Relaxed structures: Fm-3m MgO(100) on F-43m ScPtSb(100)

9 cells of MgO(100) on 4 of ScPtSb(100), with [01-1] along [01-1]; the film is strained by +1.0% and +1.0% in the plane and −0.3% along its normal. The learned potential PET-MAD placed the film on the substrate, for up to three pairs of terminations. DFT then relaxed up to 6 Å on each side of the interface, with the rest of the substrate held and the rest of the film rigid, and the same atoms of each slab alone.

The interface (81 Mg, 81 O, 28 Pt, 28 Sb and 28 Sc atoms), relaxed in r2SCAN+rVV10:
246
Lattice="0 8.9639 0 -8.9639 0 0 0 0 53.76" pbc="T T F"
Pt -2.237 4.48 6.718
Pt -6.719 8.962 6.718
Sb -2.239 2.065 7.715
Sb -6.719 2.415 7.71
Sb -6.721 6.547 7.715
Sb -2.237 6.897 7.71
Sc -4.448 0.001 7.898
Sc -0.029 0.002 7.896
Sc -8.93 4.483 7.898
Sc -4.511 4.484 7.896
Pt -8.961 2.242 9.417
Pt -4.48 2.243 9.418
Pt -8.962 6.724 9.418
Pt -4.479 6.724 9.417
Sb -8.958 0.001 10.999
Sb -4.483 0.001 10.999
Sc -6.719 2.247 10.977
Sc -2.237 2.239 10.976
Sb -4.476 4.483 10.999
Sb -0.001 4.483 10.999
Sc -6.719 6.721 10.976
Sc -2.237 6.729 10.977
Pt -6.723 0 12.564
Pt -2.241 0 12.564
Pt -6.723 4.482 12.564
Pt -2.241 4.482 12.564
Sc -4.482 0 14.149
Sc 0 0 14.149
Sb -6.723 2.241 14.149
Sb -2.241 2.241 14.149
Sc -4.482 4.482 14.149
Sc 0 4.482 14.149
Sb -6.723 6.723 14.149
Sb -2.241 6.723 14.149
Pt -4.482 2.241 15.733
Pt 0 2.241 15.733
Pt -4.482 6.723 15.733
Pt 0 6.723 15.733
Sb -4.482 0 17.318
Sb 0 0 17.318
Sc -6.723 2.241 17.318
Sc -2.241 2.241 17.318
Sb -4.482 4.482 17.318
Sb 0 4.482 17.318
Sc -6.723 6.723 17.318
Sc -2.241 6.723 17.318
Pt -6.723 0 18.902
Pt -2.241 0 18.902
Pt -6.723 4.482 18.902
Pt -2.241 4.482 18.902
Sc -4.482 0 20.487
Sc 0 0 20.487
Sb -6.723 2.241 20.487
Sb -2.241 2.241 20.487
Sc -4.482 4.482 20.487
Sc 0 4.482 20.487
Sb -6.723 6.723 20.487
Sb -2.241 6.723 20.487
Pt -4.482 2.241 22.072
Pt 0 2.241 22.072
Pt -4.482 6.723 22.072
Pt 0 6.723 22.072
Sb -0.007 0.001 23.64
Sc -6.723 2.24 23.648
Sb -4.473 4.483 23.633
Sb -0.007 4.482 23.633
Sc -6.718 6.724 23.643
Sb -4.472 8.962 23.64
Sc -2.241 2.239 23.686
Sc -2.247 6.725 23.679
Pt -6.713 4.487 25.162
Pt -2.251 4.484 25.215
Pt -6.712 8.96 25.169
Pt -2.252 8.963 25.229
Sc -0.01 4.555 26.717
Sc -0.005 8.928 26.735
Sb -6.44 2.238 26.806
Sc -4.472 4.482 26.774
Sb -6.919 6.727 26.821
Sc -4.478 8.94 26.795
Sb -2.335 2.24 26.952
Sb -2.187 6.725 26.961
Pt -8.807 2.267 27.861
Pt -4.621 6.688 28.126
Mg -6.615 2.103 30.247
O -8.114 0.579 30.301
O -5.097 0.586 30.257
Mg -3.607 2.108 30.307
O -8.114 3.62 30.32
O -5.101 3.623 30.279
Mg -6.621 5.085 30.349
Mg -6.623 8.076 30.331
O -2.122 0.591 30.382
Mg -0.689 2.096 30.382
O -2.127 3.614 30.396
Mg -3.558 5.083 30.399
Mg -0.638 5.101 30.422
O -8.094 6.576 30.371
O -5.097 6.579 30.36
Mg -3.548 8.087 30.394
Mg -0.634 8.052 30.406
O -2.095 6.579 30.45
Mg -8.091 0.61 32.434
Mg -5.11 0.612 32.417
O -6.602 2.098 32.403
O -3.628 2.099 32.434
Mg -8.092 3.587 32.441
Mg -5.111 3.589 32.421
O -6.592 5.085 32.44
O -6.591 8.08 32.432
Mg -2.123 0.609 32.458
O -0.621 2.098 32.454
Mg -2.126 3.591 32.463
O -3.624 5.089 32.469
O -0.614 5.08 32.483
Mg -8.086 6.582 32.454
Mg -5.103 6.584 32.469
Mg -2.113 6.582 32.485
O -3.623 8.079 32.464
O -0.613 8.083 32.476
O -8.087 0.61 34.536
O -5.111 0.61 34.533
O -2.121 0.61 34.542
Mg -6.598 2.099 34.533
Mg -3.62 2.1 34.536
Mg -0.622 2.099 34.541
O -8.088 3.589 34.538
O -5.111 3.59 34.534
O -2.121 3.59 34.543
Mg -6.598 5.084 34.539
Mg -3.617 5.083 34.545
Mg -0.619 5.085 34.545
O -8.086 6.583 34.542
O -5.109 6.583 34.544
O -2.119 6.583 34.55
Mg -6.598 8.082 34.538
Mg -3.616 8.082 34.544
Mg -0.618 8.08 34.544
Mg -8.094 0.606 36.63
Mg -5.106 0.606 36.63
Mg -2.118 0.606 36.63
O -6.599 2.1 36.63
O -3.611 2.1 36.63
O -0.624 2.1 36.63
Mg -8.094 3.594 36.63
Mg -5.106 3.594 36.63
Mg -2.118 3.594 36.63
O -6.599 5.088 36.63
O -3.611 5.088 36.63
O -0.624 5.088 36.63
Mg -8.094 6.582 36.63
Mg -5.106 6.582 36.63
Mg -2.118 6.582 36.63
O -6.599 8.076 36.63
O -3.611 8.076 36.63
O -0.624 8.076 36.63
O -8.094 0.606 38.716
O -5.106 0.606 38.716
O -2.118 0.606 38.716
Mg -6.599 2.1 38.716
Mg -3.611 2.1 38.716
Mg -0.624 2.1 38.716
O -8.094 3.594 38.716
O -5.106 3.594 38.716
O -2.118 3.594 38.716
Mg -6.599 5.088 38.716
Mg -3.611 5.088 38.716
Mg -0.624 5.088 38.716
O -8.094 6.582 38.716
O -5.106 6.582 38.716
O -2.118 6.582 38.716
Mg -6.599 8.076 38.716
Mg -3.611 8.076 38.716
Mg -0.624 8.076 38.716
Mg -8.094 0.606 40.802
Mg -5.106 0.606 40.802
Mg -2.118 0.606 40.802
O -6.599 2.1 40.802
O -3.611 2.1 40.802
O -0.624 2.1 40.802
Mg -8.094 3.594 40.802
Mg -5.106 3.594 40.802
Mg -2.118 3.594 40.802
O -6.599 5.088 40.802
O -3.611 5.088 40.802
O -0.624 5.088 40.802
Mg -8.094 6.582 40.802
Mg -5.106 6.582 40.802
Mg -2.118 6.582 40.802
O -6.599 8.076 40.802
O -3.611 8.076 40.802
O -0.624 8.076 40.802
O -8.095 0.606 42.874
O -5.107 0.606 42.874
O -2.119 0.606 42.874
Mg -6.602 2.1 42.891
Mg -3.614 2.1 42.891
Mg -0.626 2.1 42.891
O -8.095 3.594 42.874
O -5.107 3.594 42.874
O -2.119 3.594 42.874
Mg -6.602 5.088 42.891
Mg -3.614 5.088 42.891
Mg -0.626 5.088 42.891
O -8.095 6.582 42.874
O -5.107 6.582 42.874
O -2.119 6.582 42.874
Mg -6.602 8.076 42.891
Mg -3.614 8.076 42.891
Mg -0.626 8.076 42.891
Mg -8.096 0.606 44.976
Mg -5.108 0.606 44.976
Mg -2.12 0.606 44.976
O -6.602 2.1 44.957
O -3.614 2.1 44.957
O -0.626 2.1 44.957
Mg -8.096 3.594 44.976
Mg -5.108 3.594 44.976
Mg -2.12 3.594 44.976
O -6.602 5.088 44.957
O -3.614 5.088 44.957
O -0.626 5.088 44.957
Mg -8.096 6.582 44.976
Mg -5.108 6.582 44.976
Mg -2.12 6.582 44.976
O -6.602 8.076 44.957
O -3.614 8.076 44.957
O -0.626 8.076 44.957
O -8.095 0.606 47.072
O -5.107 0.606 47.072
O -2.119 0.606 47.072
Mg -6.602 2.1 47.053
Mg -3.614 2.1 47.053
Mg -0.626 2.1 47.053
O -8.095 3.594 47.072
O -5.107 3.594 47.072
O -2.119 3.594 47.072
Mg -6.602 5.088 47.053
Mg -3.614 5.088 47.053
Mg -0.626 5.088 47.053
O -8.095 6.582 47.072
O -5.107 6.582 47.072
O -2.119 6.582 47.072
Mg -6.602 8.076 47.053
Mg -3.614 8.076 47.053
Mg -0.626 8.076 47.053

The strained slab of Fm-3m MgO(100) alone (81 Mg and 81 O atoms), relaxed in r2SCAN+rVV10:
162
Lattice="0 8.9639 0 -8.9639 0 0 0 0 30.24" pbc="T T F"
O -8.091 0.607 6.742
O -5.103 0.607 6.742
O -2.115 0.607 6.742
O -8.091 3.595 6.742
O -5.103 3.595 6.742
O -2.115 3.595 6.742
O -8.091 6.583 6.742
O -5.103 6.583 6.742
O -2.115 6.583 6.742
Mg -6.597 2.101 6.784
Mg -3.609 2.101 6.784
Mg -0.621 2.101 6.784
Mg -6.597 5.089 6.784
Mg -3.609 5.089 6.784
Mg -0.621 5.089 6.784
Mg -6.597 8.077 6.784
Mg -3.609 8.077 6.784
Mg -0.621 8.077 6.784
Mg -8.091 0.607 8.851
Mg -5.103 0.607 8.851
Mg -2.115 0.607 8.851
O -6.597 2.101 8.859
O -3.609 2.101 8.859
O -0.621 2.101 8.859
Mg -8.091 3.595 8.851
Mg -5.103 3.595 8.851
Mg -2.115 3.595 8.851
O -6.597 5.089 8.859
O -3.609 5.089 8.859
O -0.621 5.089 8.859
Mg -8.091 6.583 8.851
Mg -5.103 6.583 8.851
Mg -2.115 6.583 8.851
O -6.597 8.077 8.859
O -3.609 8.077 8.859
O -0.621 8.077 8.859
O -8.091 0.607 10.944
O -5.103 0.607 10.944
O -2.115 0.607 10.944
Mg -6.597 2.101 10.945
Mg -3.609 2.101 10.945
Mg -0.621 2.101 10.945
O -8.091 3.595 10.944
O -5.103 3.595 10.944
O -2.115 3.595 10.944
Mg -6.597 5.089 10.945
Mg -3.609 5.089 10.945
Mg -0.621 5.089 10.945
O -8.091 6.583 10.944
O -5.103 6.583 10.944
O -2.115 6.583 10.944
Mg -6.597 8.077 10.945
Mg -3.609 8.077 10.945
Mg -0.621 8.077 10.945
Mg -8.091 0.607 13.034
Mg -5.103 0.607 13.034
Mg -2.115 0.607 13.034
O -6.596 2.101 13.034
O -3.608 2.101 13.034
O -0.621 2.101 13.034
Mg -8.091 3.595 13.034
Mg -5.103 3.595 13.034
Mg -2.115 3.595 13.034
O -6.596 5.089 13.034
O -3.608 5.089 13.034
O -0.621 5.089 13.034
Mg -8.091 6.583 13.034
Mg -5.103 6.583 13.034
Mg -2.115 6.583 13.034
O -6.596 8.077 13.034
O -3.608 8.077 13.034
O -0.621 8.077 13.034
O -8.091 0.607 15.12
O -5.103 0.607 15.12
O -2.115 0.607 15.12
Mg -6.596 2.101 15.12
Mg -3.608 2.101 15.12
Mg -0.621 2.101 15.12
O -8.091 3.595 15.12
O -5.103 3.595 15.12
O -2.115 3.595 15.12
Mg -6.596 5.089 15.12
Mg -3.608 5.089 15.12
Mg -0.621 5.089 15.12
O -8.091 6.583 15.12
O -5.103 6.583 15.12
O -2.115 6.583 15.12
Mg -6.596 8.077 15.12
Mg -3.608 8.077 15.12
Mg -0.621 8.077 15.12
Mg -8.091 0.607 17.206
Mg -5.103 0.607 17.206
Mg -2.115 0.607 17.206
O -6.596 2.101 17.206
O -3.608 2.101 17.206
O -0.621 2.101 17.206
Mg -8.091 3.595 17.206
Mg -5.103 3.595 17.206
Mg -2.115 3.595 17.206
O -6.596 5.089 17.206
O -3.608 5.089 17.206
O -0.621 5.089 17.206
Mg -8.091 6.583 17.206
Mg -5.103 6.583 17.206
Mg -2.115 6.583 17.206
O -6.596 8.077 17.206
O -3.608 8.077 17.206
O -0.621 8.077 17.206
O -8.092 0.606 19.278
O -5.104 0.606 19.278
O -2.116 0.606 19.278
Mg -6.599 2.1 19.295
Mg -3.611 2.1 19.295
Mg -0.623 2.1 19.295
O -8.092 3.594 19.278
O -5.104 3.594 19.278
O -2.116 3.594 19.278
Mg -6.599 5.088 19.295
Mg -3.611 5.088 19.295
Mg -0.623 5.088 19.295
O -8.092 6.582 19.278
O -5.104 6.582 19.278
O -2.116 6.582 19.278
Mg -6.599 8.076 19.295
Mg -3.611 8.076 19.295
Mg -0.623 8.076 19.295
Mg -8.093 0.607 21.38
Mg -5.105 0.607 21.38
Mg -2.117 0.607 21.38
O -6.599 2.1 21.362
O -3.611 2.1 21.362
O -0.623 2.1 21.362
Mg -8.093 3.595 21.38
Mg -5.105 3.595 21.38
Mg -2.117 3.595 21.38
O -6.599 5.088 21.362
O -3.611 5.088 21.362
O -0.623 5.088 21.362
Mg -8.093 6.583 21.38
Mg -5.105 6.583 21.38
Mg -2.117 6.583 21.38
O -6.599 8.076 21.362
O -3.611 8.076 21.362
O -0.623 8.076 21.362
O -8.092 0.606 23.476
O -5.104 0.606 23.476
O -2.116 0.606 23.476
Mg -6.599 2.1 23.457
Mg -3.611 2.1 23.457
Mg -0.623 2.1 23.457
O -8.092 3.595 23.476
O -5.104 3.595 23.476
O -2.116 3.595 23.476
Mg -6.599 5.088 23.457
Mg -3.611 5.088 23.457
Mg -0.623 5.088 23.457
O -8.092 6.582 23.476
O -5.104 6.582 23.476
O -2.116 6.582 23.476
Mg -6.599 8.076 23.457
Mg -3.611 8.076 23.457
Mg -0.623 8.076 23.457
